Relaxed structures: P63/mmc WSe2(0001) on Fm-3m RbBr(100)

12 cells of WSe2(0001) on 5 of RbBr(100), with [11-20] along [001]; the film is strained by +3.9% and +0.0% in the plane and −0.5% along its normal. The learned potential PET-MAD placed the film on the substrate, for up to three pairs of terminations. DFT then relaxed up to 6 Å on each side of the interface, with the rest of the substrate held and the rest of the film rigid, and the same atoms of each slab alone.

The interface (30 Br, 30 Rb, 96 Se and 48 W atoms), relaxed in r2SCAN+rVV10:
204
Lattice="4.8483 4.8483 0 -14.5449 9.6966 0 0 0 57.6" pbc="T T F"
Rb -2.424 2.425 6.978
Rb 2.424 2.425 6.978
Br -4.849 4.847 6.977
Br -0.001 4.847 6.977
Br 4.847 4.847 6.977
Rb -7.272 7.273 6.978
Rb -2.424 7.273 6.978
Br -9.698 9.696 6.977
Br -4.849 9.696 6.977
Rb -7.272 12.121 6.978
Br -2.429 2.424 10.4
Br 2.419 2.424 10.4
Rb -4.837 4.857 10.392
Rb 0.011 4.857 10.392
Br -7.277 7.272 10.4
Br -2.429 7.273 10.4
Rb -14.534 9.705 10.392
Rb -9.685 9.705 10.392
Rb -4.837 9.705 10.392
Br -7.277 12.121 10.4
Br 0 0 13.832
Rb -2.424 2.424 13.832
Rb 2.424 2.424 13.832
Br -4.848 4.848 13.832
Br 0 4.848 13.832
Rb -7.272 7.272 13.832
Rb -2.424 7.272 13.832
Br -9.697 9.697 13.832
Br -4.848 9.697 13.832
Rb -7.272 12.121 13.832
Rb 0 0 17.26
Br -2.424 2.424 17.26
Br 2.424 2.424 17.26
Rb -4.848 4.848 17.26
Rb 0 4.848 17.26
Br -7.272 7.272 17.26
Br -2.424 7.272 17.26
Rb -9.697 9.697 17.26
Rb -4.848 9.697 17.26
Br -7.272 12.121 17.26
Rb -2.439 2.424 20.695
Rb 2.408 2.423 20.678
Br -4.861 4.846 20.717
Br -0.015 4.848 20.707
Br 4.834 4.846 20.678
Rb -7.286 7.272 20.656
Rb -2.433 7.267 20.713
Br -9.712 9.696 20.719
Br -4.86 9.694 20.656
Rb -7.288 12.121 20.706
Br -7.286 7.261 24.023
Rb -4.865 9.688 24.024
Br -2.431 2.41 24.105
Br 2.386 2.437 24.07
Rb -0.009 4.837 24.136
Rb 4.816 4.855 24.072
Br -7.299 12.121 24.139
Rb -4.86 4.838 24.151
Br -2.437 7.263 24.156
Rb -9.726 9.7 24.156
Se -0.171 2.558 27.57
Se -3.415 3.379 27.58
Se 2.255 4.983 27.57
Se -0.99 5.802 27.586
Se -4.231 6.61 27.603
Se -7.451 7.415 27.629
Se -10.669 8.217 27.617
Se -1.798 9.043 27.602
Se -5.029 9.842 27.63
Se -8.253 10.633 27.617
Se -11.473 11.437 27.598
Se -9.052 13.864 27.596
W 1.185 1.208 29.228
W -2.052 2.016 29.212
W 3.604 3.627 29.228
W 0.376 4.436 29.216
W -2.862 5.246 29.231
W -0.434 7.675 29.231
W -3.663 8.476 29.25
W -7.703 12.515 29.248
W -6.094 6.058 29.263
W -9.318 6.868 29.271
W -6.904 9.283 29.271
W -10.13 10.094 29.264
Se -0.18 2.566 30.86
Se -3.402 3.366 30.868
Se 2.247 4.992 30.86
Se -0.978 5.79 30.865
Se -4.205 6.597 30.891
Se -7.445 7.409 30.918
Se -10.687 8.221 30.905
Se -1.785 9.018 30.891
Se -5.017 9.829 30.903
Se -8.257 10.651 30.905
Se -11.497 11.461 30.886
Se -9.07 13.882 30.874
Se -2.03 1.994 34.128
Se 0.394 4.418 34.128
Se -2.838 5.226 34.128
Se -6.071 6.035 34.128
Se -9.303 6.842 34.128
Se -0.414 7.651 34.128
Se -3.646 8.459 34.128
Se -6.879 9.267 34.128
Se -10.111 10.075 34.128
Se -13.343 10.883 34.128
Se -7.687 12.499 34.128
Se -10.919 13.307 34.128
W -0.153 2.542 35.773
W -3.386 3.35 35.773
W 2.271 4.966 35.773
W -0.961 5.774 35.773
W -4.194 6.582 35.773
W -7.426 7.39 35.773
W -10.658 8.198 35.773
W -1.77 9.006 35.773
W -5.002 9.814 35.773
W -8.234 10.622 35.773
W -11.466 11.43 35.773
W -9.042 13.855 35.773
Se -2.031 1.994 37.418
Se 0.393 4.418 37.418
Se -2.839 5.226 37.418
Se -6.071 6.034 37.418
Se -9.303 6.843 37.418
Se -0.415 7.651 37.418
Se -3.647 8.459 37.418
Se -6.879 9.267 37.418
Se -10.112 10.075 37.418
Se -13.344 10.883 37.418
Se -7.687 12.499 37.418
Se -10.92 13.307 37.418
Se -0.153 2.542 40.633
Se -3.385 3.35 40.633
Se 2.271 4.966 40.633
Se -0.961 5.774 40.633
Se -4.193 6.582 40.633
Se -7.425 7.39 40.633
Se -10.658 8.198 40.633
Se -1.769 9.006 40.633
Se -5.001 9.814 40.633
Se -8.233 10.622 40.633
Se -11.466 11.43 40.633
Se -9.041 13.854 40.633
W -2.03 1.993 42.278
W 0.394 4.418 42.278
W -2.838 5.226 42.278
W -6.07 6.034 42.278
W -9.303 6.842 42.278
W -0.414 7.65 42.278
W -3.646 8.458 42.278
W -6.878 9.266 42.278
W -10.111 10.074 42.278
W -13.343 10.882 42.278
W -7.686 12.498 42.278
W -10.919 13.306 42.278
Se -0.153 2.541 43.922
Se -3.385 3.349 43.922
Se 2.271 4.966 43.922
Se -0.961 5.774 43.922
Se -4.193 6.582 43.922
Se -7.426 7.39 43.922
Se -10.658 8.198 43.922
Se -1.769 9.006 43.922
Se -5.001 9.814 43.922
Se -8.233 10.622 43.922
Se -11.466 11.43 43.922
Se -9.042 13.854 43.922
Se -2.005 1.976 47.257
Se 0.419 4.401 47.257
Se -2.813 5.209 47.257
Se -6.045 6.017 47.257
Se -9.277 6.825 47.257
Se -0.389 7.633 47.257
Se -3.621 8.441 47.257
Se -6.853 9.249 47.257
Se -10.085 10.057 47.257
Se -13.318 10.865 47.257
Se -7.661 12.481 47.257
Se -10.893 13.289 47.257
W -0.129 2.526 48.895
W -3.361 3.334 48.895
W 2.295 4.95 48.895
W -0.937 5.758 48.895
W -4.169 6.566 48.895
W -7.402 7.374 48.895
W -10.634 8.182 48.895
W -1.745 8.99 48.895
W -4.978 9.798 48.895
W -8.21 10.606 48.895
W -11.442 11.414 48.895
W -9.018 13.838 48.895
Se -2.004 1.977 50.537
Se 0.42 4.402 50.537
Se -2.812 5.21 50.537
Se -6.044 6.018 50.537
Se -9.276 6.826 50.537
Se -0.388 7.634 50.537
Se -3.62 8.442 50.537
Se -6.852 9.25 50.537
Se -10.084 10.058 50.537
Se -13.317 10.866 50.537
Se -7.66 12.482 50.537
Se -10.892 13.29 50.537

The strained slab of P63/mmc WSe2(0001) alone (96 Se and 48 W atoms), relaxed in r2SCAN+rVV10:
144
Lattice="4.8483 4.8483 0 -14.5449 9.6966 0 0 0 38.4" pbc="T T F"
Se -0.178 2.562 7.714
Se -3.41 3.37 7.714
Se 2.246 4.986 7.714
Se -0.986 5.794 7.714
Se -4.218 6.602 7.714
Se -7.451 7.41 7.714
Se -10.682 8.218 7.714
Se -1.794 9.026 7.714
Se -5.027 9.834 7.714
Se -8.258 10.642 7.714
Se -11.491 11.45 7.714
Se -9.067 13.874 7.714
W 1.179 1.205 9.356
W -2.053 2.013 9.356
W 3.603 3.629 9.356
W 0.371 4.437 9.356
W -2.861 5.245 9.356
W -6.094 6.053 9.356
W -9.326 6.861 9.356
W -0.437 7.669 9.356
W -3.669 8.477 9.356
W -6.901 9.285 9.356
W -10.134 10.093 9.356
W -7.71 12.517 9.356
Se -0.178 2.561 10.999
Se -3.41 3.369 10.999
Se 2.246 4.985 10.999
Se -0.986 5.793 10.999
Se -4.218 6.602 10.999
Se -7.45 7.409 10.999
Se -10.682 8.217 10.999
Se -1.794 9.026 10.999
Se -5.026 9.834 11
Se -8.258 10.642 11
Se -11.49 11.45 10.999
Se -9.066 13.873 10.999
Se -2.025 1.966 14.305
Se 0.399 4.39 14.305
Se -2.833 5.198 14.305
Se -6.065 6.006 14.305
Se -9.297 6.814 14.305
Se -0.409 7.623 14.305
Se -3.641 8.431 14.305
Se -6.873 9.239 14.305
Se -10.106 10.047 14.305
Se -13.338 10.855 14.305
Se -7.681 12.471 14.305
Se -10.914 13.279 14.305
W -0.148 2.514 15.95
W -3.38 3.322 15.95
W 2.276 4.938 15.95
W -0.956 5.746 15.95
W -4.188 6.554 15.95
W -7.421 7.362 15.95
W -10.653 8.17 15.95
W -1.764 8.978 15.95
W -4.997 9.786 15.95
W -8.229 10.594 15.95
W -11.461 11.402 15.95
W -9.037 13.827 15.95
Se -2.026 1.966 17.595
Se 0.398 4.39 17.595
Se -2.834 5.199 17.595
Se -6.066 6.006 17.595
Se -9.298 6.815 17.595
Se -0.41 7.623 17.595
Se -3.642 8.431 17.595
Se -6.874 9.239 17.595
Se -10.106 10.047 17.595
Se -13.339 10.855 17.595
Se -7.682 12.471 17.595
Se -10.914 13.279 17.595
Se -0.148 2.514 20.81
Se -3.38 3.322 20.81
Se 2.276 4.938 20.81
Se -0.956 5.746 20.81
Se -4.188 6.554 20.81
Se -7.42 7.362 20.81
Se -10.652 8.17 20.81
Se -1.764 8.978 20.81
Se -4.996 9.786 20.81
Se -8.228 10.594 20.81
Se -11.46 11.402 20.81
Se -9.036 13.826 20.81
W -2.025 1.965 22.454
W 0.399 4.39 22.454
W -2.833 5.198 22.454
W -6.065 6.006 22.454
W -9.297 6.814 22.454
W -0.409 7.622 22.454
W -3.641 8.43 22.454
W -6.873 9.238 22.454
W -10.105 10.046 22.454
W -13.338 10.854 22.454
W -7.681 12.47 22.454
W -10.913 13.278 22.454
Se -0.148 2.513 24.099
Se -3.38 3.321 24.099
Se 2.276 4.938 24.099
Se -0.956 5.746 24.099
Se -4.188 6.554 24.099
Se -7.42 7.362 24.099
Se -10.653 8.17 24.099
Se -1.764 8.978 24.099
Se -4.996 9.786 24.099
Se -8.228 10.594 24.099
Se -11.46 11.402 24.099
Se -9.036 13.826 24.099
Se -2 1.948 27.433
Se 0.425 4.373 27.433
Se -2.808 5.181 27.433
Se -6.04 5.989 27.433
Se -9.272 6.797 27.433
Se -0.384 7.605 27.433
Se -3.616 8.413 27.433
Se -6.848 9.221 27.433
Se -10.08 10.029 27.433
Se -13.312 10.837 27.433
Se -7.656 12.453 27.433
Se -10.888 13.261 27.433
W -0.124 2.498 29.072
W -3.356 3.306 29.072
W 2.3 4.922 29.072
W -0.932 5.73 29.072
W -4.164 6.538 29.072
W -7.396 7.346 29.072
W -10.629 8.154 29.072
W -1.74 8.962 29.072
W -4.972 9.77 29.072
W -8.204 10.578 29.072
W -11.437 11.386 29.072
W -9.012 13.81 29.072
Se -1.999 1.949 30.713
Se 0.425 4.374 30.713
Se -2.807 5.181 30.713
Se -6.039 5.99 30.713
Se -9.271 6.798 30.713
Se -0.383 7.606 30.713
Se -3.615 8.414 30.713
Se -6.847 9.222 30.713
Se -10.079 10.03 30.713
Se -13.311 10.838 30.713
Se -7.655 12.454 30.713
Se -10.887 13.262 30.713
